Relaxed structures from a DFT study of interstitial F in amorphous In-Ga-Zn oxide (In:Ga:Zn = 1:1:4)

They can include metastable forms and reference structures, such as a clean host or a free molecule. Learned potentials proposed many of the starting structures, and made any amorphous part.

A periodic cell (FGa12In12O84Zn48, charge -1), relaxed in r2SCAN:
157
Lattice="12.551 0 0 0 12.551 0 0 0 12.551" pbc="T T T"
O 0.578 8.772 0.14
O 6.954 9.274 0.075
O 0.721 4.557 0.302
O 10.516 6.176 0.463
O 8.664 11.973 0.547
In 0.157 6.678 0.587
O 10.344 2.897 0.728
In 6.993 5.961 0.654
Zn 1.819 10.149 0.711
O 5.593 11.955 0.694
Zn 3.756 0.039 0.806
Zn 2.15 3.33 0.808
Zn 3.945 5.767 0.831
O 0.097 11.425 0.826
O 5.568 2.332 0.921
Zn 9.284 1.295 1.064
O 2.723 1.595 1.47
O 7.985 4.363 1.525
O 9.978 9.748 1.464
Zn 1.093 0.437 1.565
Zn 9.943 4.605 1.611
Zn 9.915 7.79 1.632
Zn 11.953 9.794 1.751
O 5.367 6.535 1.867
F 1.902 6.723 1.862
O 8.091 7.295 1.941
O 2.691 11.322 1.935
Ga 6.942 2.957 2.044
O 3.286 4.358 1.954
Zn 6.893 8.892 2.088
O 11.809 7.778 2.248
Ga 9.11 11.177 2.191
O 7.798 1.357 2.414
Zn 6.44 12.414 2.419
In 4.169 2.521 2.728
O 10.039 0.037 2.896
O 7.471 10.728 2.969
O 4.889 0.552 3.308
Zn 2.392 5.338 3.312
O 0.848 0.607 3.524
O 5.896 3.435 3.49
O 10.199 5.145 3.503
Zn 8.469 6.264 3.625
O 5.766 8.514 3.644
Ga 5.409 6.67 3.712
O 12.542 10.541 3.712
In 2.016 11.204 3.856
Zn 11.671 12.397 3.867
In 11.607 6.843 4.063
Zn 8.878 0.913 4.274
O 2.964 3.115 4.365
O 9.688 7.605 4.354
O 0.901 5.863 4.457
O 3.77 6.208 4.544
O 6.879 5.993 4.606
Zn 4.453 9.382 4.597
O 2.613 9.341 4.69
Zn 1.852 1.669 4.818
Zn 9.776 3.887 4.976
Zn 7.148 10.588 4.96
Ga 4.728 0.189 5.078
O 8.434 2.541 5.141
Zn 6.511 2.846 5.209
Zn 2.11 7.567 5.329
O 2.896 12.481 5.318
O 11.642 3.266 5.357
Ga 12.189 9.939 5.442
O 5.256 10.978 5.399
Zn 3.833 4.413 5.533
O 12.535 8.138 5.549
O 10.362 10.164 5.453
O 10.889 0.456 5.578
O 8.175 12.124 5.598
Ga 9.326 8.685 5.743
O 5.676 1.326 6.118
In 0.413 4.633 6.066
O 7.576 9.082 6.123
Ga 11.806 1.751 6.417
Zn 7.124 5.39 6.411
O 5.54 4.169 6.523
Zn 9.836 11.678 6.554
O 1.081 1.514 6.668
O 9.007 4.636 6.72
O 2.272 4.206 6.8
O 0.434 10.957 6.782
Zn 7.238 0.55 6.993
Zn 1.89 12.236 7.043
O 2.084 7.307 7.296
O 9.84 7.956 7.313
Zn 4.707 10.705 7.307
O 5.01 8.791 7.378
O 11.91 5.782 7.476
Zn 0.101 7.665 7.468
Zn 9.818 6.089 7.629
Ga 6.771 8.266 7.609
Zn 9.275 3.054 7.885
O 11.131 2.33 8.031
O 7.201 6.519 7.99
Zn 2.007 2.696 8.146
O 6.12 11.882 8.1
Zn 2.241 5.615 8.194
Ga 4.889 3.942 8.255
O 3.333 11.782 8.284
O 8.354 1.332 8.393
O 10.196 11.072 8.39
O 3.899 2.409 8.496
Zn 3.726 7.873 8.491
Zn 12.225 10.828 8.571
O 4.086 5.573 8.734
O 11.983 8.829 8.846
Zn 4.721 0.688 8.851
In 9.813 9.011 9.072
O 7.509 9.166 9.13
O 1.217 4.472 9.356
O 1.116 1.558 9.512
Ga 6.699 10.838 9.483
Zn 9.398 12.544 9.493
In 11.834 5.283 9.638
Zn 7.687 5.431 9.623
O 10.06 6.374 9.581
Ga 11.862 1.906 9.671
O 8.79 3.828 9.671
O 6.093 3.971 9.667
O 2.503 8.839 9.747
Zn 7.383 2.367 9.816
In 2.991 10.894 10.243
O 5.093 7.73 10.268
O 0.673 10.947 10.284
O 5.178 10.737 10.45
O 10.976 0.521 10.486
O 5.764 1.293 10.472
Zn 4.822 5.837 10.518
O 8.015 11.563 10.543
In 0.541 8.727 10.599
O 11.426 3.438 10.66
Zn 6.827 8.221 10.902
O 0.226 6.64 10.969
Ga 2.025 1.533 11.123
Zn 1.824 4.974 11.121
O 9.798 8.916 11.127
Zn 9.563 3.168 11.349
O 7.756 6.527 11.307
O 3.06 0.08 11.443
Zn 9.713 6.943 11.411
Zn 3.477 8.088 11.355
In 5.083 3.002 11.546
O 2.95 3.126 11.473
Zn 12.256 12.109 11.616
O 3.079 6.273 11.741
O 8.141 1.961 11.78
In 6.964 0.275 11.942
O 5.434 4.969 12.141
Zn 8.791 10.217 12.113
O 3.393 9.784 12.21
O 0.563 1.411 12.311
Zn 5.273 10.225 12.352
Zn 12.095 3.06 12.532

A periodic cell (FGa12In12O84Zn48, charge -1), relaxed in HSE06:
157
Lattice="12.551 0 0 0 12.551 0 0 0 12.551" pbc="T T T"
O 0.562 8.773 0.133
O 6.939 9.27 0.071
O 0.715 4.562 0.305
O 10.514 6.188 0.457
O 8.655 11.972 0.543
In 0.139 6.685 0.579
O 10.344 2.908 0.724
In 7 5.953 0.657
Zn 1.818 10.156 0.695
O 5.598 11.968 0.674
Zn 3.755 0.042 0.804
Zn 2.149 3.332 0.81
Zn 3.971 5.732 0.828
O 0.104 11.422 0.823
O 5.561 2.346 0.921
Zn 9.27 1.306 1.048
O 2.73 1.599 1.471
O 7.981 4.353 1.504
O 9.963 9.753 1.46
Zn 1.101 0.438 1.564
Zn 9.938 4.61 1.618
Zn 9.911 7.793 1.62
Zn 11.937 9.796 1.732
O 5.383 6.508 1.867
F 1.869 6.738 1.859
O 8.093 7.29 1.944
O 2.687 11.322 1.937
Ga 6.936 2.958 2.039
O 3.267 4.359 1.967
Zn 6.896 8.887 2.088
O 11.799 7.779 2.245
Ga 9.101 11.187 2.184
O 7.794 1.36 2.401
Zn 6.437 12.419 2.402
In 4.167 2.525 2.726
O 10.031 0.031 2.901
O 7.472 10.733 2.968
O 4.89 0.557 3.298
Zn 2.389 5.383 3.304
O 0.846 0.603 3.518
O 5.893 3.432 3.478
O 10.2 5.155 3.505
Zn 8.472 6.282 3.639
O 5.743 8.503 3.619
Ga 5.411 6.662 3.708
O 12.539 10.545 3.725
In 2.004 11.202 3.841
Zn 11.668 12.401 3.868
In 11.608 6.853 4.053
Zn 8.868 0.916 4.268
O 2.994 3.08 4.377
O 9.704 7.593 4.395
O 0.878 5.865 4.455
O 3.773 6.202 4.538
O 6.878 6.001 4.612
Zn 4.455 9.399 4.575
O 2.613 9.349 4.664
Zn 1.857 1.654 4.816
Zn 9.785 3.892 4.986
Zn 7.158 10.596 4.966
Ga 4.724 0.187 5.061
O 8.435 2.552 5.115
Zn 6.509 2.842 5.196
Zn 2.1 7.596 5.345
O 2.897 12.458 5.302
O 11.655 3.274 5.376
Ga 12.194 9.937 5.447
O 5.26 10.981 5.392
Zn 3.832 4.405 5.528
O 10.371 10.149 5.483
O 10.915 0.457 5.587
O 12.534 8.139 5.552
O 8.185 12.128 5.606
Ga 9.334 8.678 5.769
O 5.681 1.315 6.093
In 0.407 4.652 6.064
O 7.581 9.076 6.119
Ga 11.82 1.756 6.423
Zn 7.124 5.392 6.418
O 5.541 4.164 6.528
Zn 9.852 11.685 6.547
O 1.089 1.503 6.669
O 9.014 4.637 6.731
O 2.253 4.206 6.789
O 0.442 10.939 6.792
Zn 7.23 0.549 6.992
Zn 1.897 12.22 7.029
O 2.087 7.31 7.304
Zn 4.714 10.711 7.305
O 9.812 7.959 7.351
O 5.021 8.8 7.394
O 11.926 5.783 7.486
Zn 0.105 7.668 7.476
Zn 9.836 6.086 7.646
Ga 6.778 8.27 7.61
Zn 9.285 3.055 7.903
O 11.137 2.317 8.034
O 7.194 6.524 7.996
Zn 2.016 2.689 8.137
O 6.115 11.889 8.107
Zn 2.251 5.607 8.184
Ga 4.892 3.94 8.256
O 3.329 11.772 8.29
O 8.349 1.332 8.393
O 10.198 11.081 8.396
O 3.906 2.407 8.484
Zn 3.737 7.876 8.498
Zn 12.227 10.815 8.575
O 4.088 5.565 8.732
Zn 4.709 0.682 8.871
O 11.974 8.822 8.865
In 9.808 9.049 9.073
O 7.504 9.179 9.125
O 1.226 4.487 9.367
Zn 9.398 0.001 9.502
O 1.119 1.573 9.522
Ga 6.691 10.841 9.482
In 11.858 5.281 9.649
Zn 7.681 5.422 9.627
O 10.075 6.313 9.595
Ga 11.868 1.908 9.673
O 8.773 3.815 9.679
O 6.082 3.964 9.671
Zn 7.376 2.363 9.817
O 2.5 8.84 9.756
In 2.988 10.888 10.243
O 5.092 7.726 10.27
O 0.681 10.936 10.286
O 5.168 10.738 10.438
O 10.987 0.523 10.483
O 5.76 1.3 10.489
Zn 4.814 5.835 10.52
O 8.003 11.567 10.54
In 0.549 8.724 10.6
O 11.428 3.437 10.652
Zn 6.829 8.214 10.895
O 0.232 6.648 10.974
Ga 2.029 1.537 11.128
Zn 1.826 4.98 11.137
O 9.766 8.911 11.11
Zn 9.562 3.173 11.349
O 7.749 6.521 11.315
O 3.044 0.071 11.437
Zn 9.708 6.938 11.392
Zn 3.48 8.086 11.355
O 2.961 3.119 11.48
In 5.083 3.002 11.553
Zn 12.274 12.111 11.61
O 3.096 6.268 11.75
O 8.154 1.94 11.777
In 6.968 0.275 11.933
O 5.448 4.96 12.137
Zn 8.768 10.209 12.118
O 3.392 9.784 12.205
O 0.571 1.421 12.316
Zn 5.269 10.24 12.339
Zn 12.091 3.066 12.522
